Relaxed surfaces of Nd11Au4In9 (Cmmm)

Miller indices refer to the conventional cell with roughly a = 15.1 Å, b = 22.8 Å, c = 3.9 Å. A slab's termination, or an adsorbate's site, needn't be the most stable one. Unless it was free, the lattice is the bulk crystal's, which may come from another functional.

A (110) slab (8 Au, 18 In and 22 Nd atoms, net moment 3 μB), relaxed in r2SCAN:
48
Lattice="7.7195 0 0 0 13.5845 0 0 0 28.0301" pbc="T T F"
Nd 0 13.038 8.067
Nd 0 8.616 8.613
Nd 3.86 8.127 8.699
In 2.321 11.025 8.676
In 5.398 11.025 8.676
In 1.651 5.845 9.701
In 6.069 5.845 9.701
Nd 0 3.05 9.841
Nd 3.86 3.377 9.785
In 2.237 0.261 10.168
In 5.483 0.261 10.168
Au 1.93 8.802 10.859
Au 5.79 8.802 10.859
Nd 0 11.175 11.491
Nd 3.86 11.023 11.669
In 1.894 4.09 12.36
In 5.825 4.09 12.36
Nd 3.86 6.928 12.41
Nd 0 7.047 12.422
Nd 0 1.221 12.812
Nd 3.86 1.336 12.9
Au 1.939 12.619 13.364
Au 5.781 12.619 13.364
In 1.93 9.44 14.015
In 5.79 9.44 14.015
Au 1.921 6.261 14.666
Au 5.799 6.261 14.666
Nd 0 3.959 15.13
Nd 3.86 4.074 15.218
Nd 3.86 11.833 15.608
Nd 0 11.951 15.62
In 1.966 1.205 15.67
In 5.754 1.205 15.67
Nd 0 7.857 16.361
Nd 3.86 7.705 16.539
Au 1.93 10.078 17.171
Au 5.79 10.078 17.171
In 1.623 5.034 17.862
In 6.096 5.034 17.862
Nd 0 1.918 18.245
Nd 3.86 2.246 18.19
In 2.209 13.035 18.329
In 5.51 13.035 18.329
Nd 0 10.753 19.331
In 1.539 7.854 19.354
In 6.181 7.854 19.354
Nd 3.86 10.264 19.417
Nd 3.86 5.842 19.963

A (110) slab (4 Au, 9 In and 11 Nd atoms, net moment 0.8 μB), relaxed in r2SCAN with the first 10 atoms held:
24
Lattice="3.8598 0 0 0 13.5845 0 0 0 27.2112" pbc="T T F"
Nd 0 11.065 11.562
In 1.93 4.116 12.348
Nd 0 6.989 12.391
Nd 0 1.297 12.925
Au 1.93 12.594 13.366
In 1.93 9.44 14.015
Au 1.93 6.286 14.664
Nd 0 3.998 15.105
Nd 0 11.891 15.639
In 1.93 1.179 15.682
Nd 0 13.333 7.932
Nd 0 8.276 8.586
In 1.93 10.957 8.672
In 1.93 5.845 9.729
Nd 0 3.23 9.782
In 1.93 0.264 10.417
Au 1.93 8.78 10.815
Nd 0 7.784 16.48
Au 1.93 10.099 17.204
In 1.93 5.144 17.722
Nd 0 2.132 18.176
In 1.93 13.074 18.326
In 1.93 7.815 19.329
Nd 0 10.552 19.414

A (010) slab (4 Au, 9 In and 11 Nd atoms, net moment 2.4 μB), relaxed in r2SCAN with the first 9 atoms held:
24
Lattice="3.8598 0 0 0 15.0072 0 0 0 25.4197" pbc="T T F"
Nd 0 7.504 10.786
Au 1.93 5.221 11.455
Au 1.93 9.787 11.455
In 1.93 2.147 12.1
In 1.93 12.86 12.1
Nd 0 0 13.726
Nd 0 4.561 13.726
In 1.93 7.504 13.726
Nd 0 10.446 13.726
In 1.93 1.532 8.07
In 1.93 13.475 8.07
In 1.93 6.003 8.399
In 1.93 9.004 8.399
Nd 0 3.67 9.674
Nd 0 11.337 9.674
Nd 0 0 10.199
In 1.93 2.152 15.38
In 1.93 12.855 15.38
Au 1.93 5.193 16.111
Au 1.93 9.815 16.111
Nd 0 7.504 16.479
Nd 0 0 17.135
Nd 0 3.56 17.594
Nd 0 11.447 17.594

A (230) slab (16 Au, 36 In and 44 Nd atoms, net moment 5.1 μB), relaxed in r2SCAN:
96
Lattice="3.8598 0 0 0 63.8648 0 0 0 24.6797" pbc="T T F"
Au 1.93 18.527 7.772
In 1.93 45.341 7.751
In 1.93 39.667 7.911
Nd 0 53.76 7.889
Nd 0 31.761 7.971
Nd 0 36.989 7.953
In 1.93 51.046 8.094
Nd 0 58.302 8.099
Nd 0 42.376 8.155
Nd 0 48.154 8.207
Nd 0 26.465 8.329
In 1.93 23.504 8.383
Au 1.93 8.305 8.544
In 1.93 34.417 8.504
In 1.93 60.992 8.485
Nd 0 63.811 8.489
Au 1.93 2.415 8.598
Nd 0 10.742 8.565
In 1.93 13.616 8.623
In 1.93 29.118 8.627
Au 1.93 55.99 8.716
In 1.93 5.355 8.815
Nd 0 20.55 9.027
Nd 0 16.568 9.128
Au 1.93 31.859 10.264
Nd 0 45.16 10.478
In 1.93 53.214 10.519
In 1.93 36.823 10.639
Nd 0 7.48 10.728
Nd 0 3.255 10.753
Nd 0 39.759 10.784
In 1.93 58.68 10.754
In 1.93 26.996 10.948
Nd 0 50.5 10.874
Au 1.93 21.752 11.01
Nd 0 24.104 11.092
In 1.93 42.478 11.063
In 1.93 47.827 11.079
Nd 0 55.909 11.121
In 1.93 0.382 11.167
Au 1.93 15.465 11.178
In 1.93 10.29 11.28
In 1.93 18.6 11.26
Nd 0 61.382 11.285
Nd 0 13.134 11.384
Nd 0 33.999 11.357
Nd 0 29.803 11.483
Au 1.93 5.367 11.912
Au 1.93 45.176 12.768
Nd 0 20.74 13.196
Nd 0 16.545 13.323
Nd 0 37.41 13.296
In 1.93 31.943 13.419
In 1.93 40.253 13.4
Nd 0 53.026 13.394
Au 1.93 35.079 13.502
In 1.93 50.161 13.513
In 1.93 2.716 13.601
In 1.93 8.065 13.616
Nd 0 26.44 13.587
Nd 0 58.499 13.558
In 1.93 23.547 13.732
Au 1.93 28.791 13.67
Nd 0 0.043 13.805
Nd 0 10.784 13.896
Nd 0 47.288 13.927
In 1.93 55.728 13.925
In 1.93 13.72 14.04
Nd 0 43.063 13.951
Nd 0 5.383 14.201
In 1.93 61.194 14.16
Au 1.93 18.684 14.416
Nd 0 33.975 15.552
Nd 0 29.993 15.653
In 1.93 45.188 15.865
Au 1.93 58.419 15.963
In 1.93 21.425 16.053
In 1.93 36.927 16.057
Nd 0 39.801 16.115
Au 1.93 42.238 16.135
Au 1.93 48.128 16.082
In 1.93 16.127 16.176
Nd 0 50.598 16.191
In 1.93 53.417 16.194
In 1.93 27.04 16.297
Nd 0 24.078 16.35
Nd 0 2.389 16.473
Nd 0 8.167 16.525
Nd 0 56.106 16.58
In 1.93 63.362 16.586
Nd 0 13.554 16.727
Nd 0 18.782 16.709
In 1.93 10.876 16.769
Nd 0 60.649 16.791
In 1.93 5.203 16.929
Au 1.93 32.017 16.908

A (120) slab (12 Au, 27 In and 33 Nd atoms, net moment 2.6 μB), relaxed in r2SCAN with the first 26 atoms held:
72
Lattice="3.8598 0 0 0 37.6006 0 0 0 28.9241" pbc="T T F"
In 1.93 1.524 12.125
Au 1.93 6.444 12.28
Nd 0 22.572 12.527
Nd 0 28.431 12.72
In 1.93 25.525 12.876
Nd 0 4.219 13.121
Nd 0 32.551 13.295
In 1.93 11.245 13.539
Nd 0 8.339 13.695
Nd 0 14.198 13.888
Au 1.93 30.325 14.136
In 1.93 35.245 14.291
Nd 0 19.556 14.489
Nd 0 0.495 14.685
In 1.93 16.811 14.776
Au 1.93 2.8 15.03
In 1.93 5.99 15.467
In 1.93 22.097 15.463
Nd 0 24.79 15.467
In 1.93 27.483 15.472
Au 1.93 9.18 15.905
Nd 0 11.484 16.25
In 1.93 32.769 16.159
Nd 0 30.024 16.446
In 1.93 14.335 16.644
Au 1.93 19.255 16.799
Au 1.93 31.346 7.639
Nd 0 10.185 8.304
In 1.93 12.864 8.345
Nd 0 15.536 8.402
Nd 0 29.33 8.866
Nd 0 19.888 8.997
In 1.93 36.11 8.991
Nd 0 33.179 9.178
Nd 0 1.396 9.432
Au 1.93 17.591 9.518
In 1.93 22.457 9.742
Nd 0 6.616 9.967
Nd 0 25.266 10.146
In 1.93 3.944 10.207
Au 1.93 27.585 10.358
In 1.93 9.221 10.876
In 1.93 14.688 10.988
Nd 0 11.988 11.057
In 1.93 30.851 11.103
Au 1.93 33.966 11.349
In 1.93 19.975 11.693
Nd 0 36.257 11.772
Nd 0 17.219 11.909
Nd 0 35.404 16.943
Nd 0 3.645 17.202
In 1.93 0.701 17.434
Nd 0 16.977 17.663
Nd 0 7.805 17.822
In 1.93 24.176 18.121
Nd 0 21.244 18.189
Nd 0 27.006 18.311
Au 1.93 5.534 18.657
In 1.93 10.483 18.913
Nd 0 32.401 19.109
Nd 0 13.478 19.236
In 1.93 29.539 19.348
Au 1.93 15.828 19.73
In 1.93 18.77 19.822
In 1.93 35.02 19.807
In 1.93 2.697 19.928
Nd 0 0.087 20.09
Au 1.93 21.525 20.512
In 1.93 7.931 20.673
Nd 0 23.936 20.84
Nd 0 5.226 20.91
In 1.93 26.598 20.913
